Relaxed surfaces of Ti4C3N (R-3m)

Miller indices refer to the conventional cell with roughly a = 3.0 Å, c = 29.9 Å. A slab's termination, or an adsorbate's site, needn't be the most stable one. Unless it was free, the lattice is the bulk crystal's, which may come from another functional.

A (0001) slab (6 C, 2 N and 8 Ti atoms), relaxed in r2SCAN:
16
Lattice="3.0444 0 0 0 5.2731 0 0 0 24.635" pbc="T T F"
N 0 5.14 7.622
Ti 1.522 0.709 8.537
Ti 0 3.608 8.694
C 0 1.762 9.748
C 1.522 4.378 9.812
Ti 0 0.008 11.127
Ti 1.522 2.613 11.06
C 1.522 0.879 12.318
C 0 3.515 12.318
Ti 0 1.75 13.508
Ti 1.522 4.418 13.575
C 1.522 2.653 14.823
C 0 5.269 14.887
Ti 0 3.423 15.941
Ti 1.522 1.048 16.098
N 0 1.891 17.013

A (0001) slab with H added as an adsorbate (12 C, 1 H, 4 N and 16 Ti atoms), relaxed in r2SCAN with the first 22 atoms held:
33
Lattice="3.0444 5.2731 0 -3.0444 5.2731 0 0 0 24.635" pbc="T T F"
N 0 5.14 6.372
N 0 10.413 6.372
Ti -1.522 5.982 7.287
Ti 1.522 5.982 7.287
Ti 0 3.608 7.444
Ti 0 8.881 7.444
C 0 1.762 8.498
C 0 7.035 8.498
C -1.522 4.378 8.562
C 1.522 4.378 8.562
Ti -1.522 7.886 9.81
Ti 1.522 7.886 9.81
Ti 0 0.008 9.877
Ti 0 5.281 9.877
C 0 3.515 11.068
C -1.522 6.152 11.068
C 1.522 6.152 11.068
C 0 8.788 11.068
Ti 0 1.75 12.258
Ti -1.522 4.418 12.325
Ti 1.522 4.418 12.325
Ti 0 7.023 12.258
C -1.522 2.648 13.57
C 1.522 2.654 13.565
C 0.009 5.267 13.594
C 3.036 5.267 13.593
Ti -0.037 3.42 14.731
Ti 0.037 8.693 14.731
Ti 1.522 6.305 14.825
Ti -1.522 6.27 14.873
H -1.521 4.405 15.659
N -0.011 1.846 15.757
N 0.011 7.119 15.757

A (0001) slab with H added as an adsorbate (12 C, 1 H, 4 N and 16 Ti atoms), relaxed in r2SCAN with the first 22 atoms held:
33
Lattice="3.0444 5.2731 0 -3.0444 5.2731 0 0 0 24.635" pbc="T T F"
N 0 5.14 6.372
N 0 10.413 6.372
Ti -1.522 5.982 7.287
Ti 1.522 5.982 7.287
Ti 0 3.608 7.444
Ti 0 8.881 7.444
C 0 1.762 8.498
C 0 7.035 8.498
C -1.522 4.378 8.562
C 1.522 4.378 8.562
Ti -1.522 7.886 9.81
Ti 1.522 7.886 9.81
Ti 0 0.008 9.877
Ti 0 5.281 9.877
C 0 3.515 11.068
C -1.522 6.152 11.068
C 1.522 6.152 11.068
C 0 8.788 11.068
Ti 0 1.75 12.258
Ti -1.522 4.418 12.325
Ti 1.522 4.418 12.325
Ti 0 7.023 12.258
C -1.516 2.649 13.585
C 1.516 2.649 13.585
C 0 5.274 13.622
C 0 0.005 13.65
Ti 0 3.455 14.678
Ti 0 8.694 14.705
Ti -1.482 6.278 14.828
Ti 1.482 6.277 14.827
N 0 7.13 15.785
N 0 1.868 15.89
H -0.003 2.01 16.899

A (0001) slab (12 C, 4 N and 16 Ti atoms), relaxed in HSE06+D4 with the first 22 atoms held:
32
Lattice="3.0444 5.2731 0 -3.0444 5.2731 0 0 0 24.635" pbc="T T F"
N 0 5.14 6.372
N 0 10.413 6.372
Ti -1.522 5.982 7.287
Ti 1.522 5.982 7.287
Ti 0 3.608 7.444
Ti 0 8.881 7.444
C 0 1.762 8.498
C 0 7.035 8.498
C -1.522 4.378 8.562
C 1.522 4.378 8.562
Ti -1.522 7.886 9.81
Ti 1.522 7.886 9.81
Ti 0 0.008 9.877
Ti 0 5.281 9.877
C 0 3.515 11.068
C -1.522 6.152 11.068
C 1.522 6.152 11.068
C 0 8.788 11.068
Ti 0 1.75 12.258
Ti -1.522 4.418 12.325
Ti 1.522 4.418 12.325
Ti 0 7.023 12.258
C -1.522 2.654 13.551
C 1.522 2.654 13.551
C 0 5.268 13.617
C 0 10.541 13.617
Ti 0 3.419 14.659
Ti 0 8.692 14.659
Ti -1.522 6.329 14.807
Ti 1.522 6.329 14.807
N 0 1.894 15.707
N 0 7.167 15.707

A (0001) slab with H added as an adsorbate (12 C, 1 H, 4 N and 16 Ti atoms), relaxed in HSE06+D4 with the first 22 atoms held:
33
Lattice="3.0444 5.2731 0 -3.0444 5.2731 0 0 0 24.635" pbc="T T F"
N 0 5.14 6.372
N 0 10.413 6.372
Ti -1.522 5.982 7.287
Ti 1.522 5.982 7.287
Ti 0 3.608 7.444
Ti 0 8.881 7.444
C 0 1.762 8.498
C 0 7.035 8.498
C -1.522 4.378 8.562
C 1.522 4.378 8.562
Ti -1.522 7.886 9.81
Ti 1.522 7.886 9.81
Ti 0 0.008 9.877
Ti 0 5.281 9.877
C 0 3.515 11.068
C -1.522 6.152 11.068
C 1.522 6.152 11.068
C 0 8.788 11.068
Ti 0 1.75 12.258
Ti -1.522 4.418 12.325
Ti 1.522 4.418 12.325
Ti 0 7.023 12.258
C -1.522 2.648 13.549
C 1.522 2.653 13.545
C 0.009 5.266 13.575
C 3.035 5.266 13.575
Ti -0.04 3.416 14.699
Ti 0.04 8.689 14.699
Ti -1.522 6.281 14.832
Ti 1.522 6.314 14.789
H -1.522 4.395 15.616
N -0.011 1.852 15.702
N 0.011 7.125 15.702

A (0001) slab with H added as an adsorbate (12 C, 1 H, 4 N and 16 Ti atoms), relaxed in HSE06+D4 with the first 22 atoms held:
33
Lattice="3.0444 5.2731 0 -3.0444 5.2731 0 0 0 24.635" pbc="T T F"
N 0 5.14 6.372
N 0 10.413 6.372
Ti -1.522 5.982 7.287
Ti 1.522 5.982 7.287
Ti 0 3.608 7.444
Ti 0 8.881 7.444
C 0 1.762 8.498
C 0 7.035 8.498
C -1.522 4.378 8.562
C 1.522 4.378 8.562
Ti -1.522 7.886 9.81
Ti 1.522 7.886 9.81
Ti 0 0.008 9.877
Ti 0 5.281 9.877
C 0 3.515 11.068
C -1.522 6.152 11.068
C 1.522 6.152 11.068
C 0 8.788 11.068
Ti 0 1.75 12.258
Ti -1.522 4.418 12.325
Ti 1.522 4.418 12.325
Ti 0 7.023 12.258
C 0 0.005 13.626
C -1.515 2.649 13.563
C 1.515 2.649 13.563
C 0 5.272 13.594
Ti 0 3.453 14.645
Ti 0 8.689 14.673
Ti -1.481 6.282 14.787
Ti 1.481 6.282 14.787
N 0 7.129 15.728
N 0 1.87 15.836
H 0 1.998 16.845
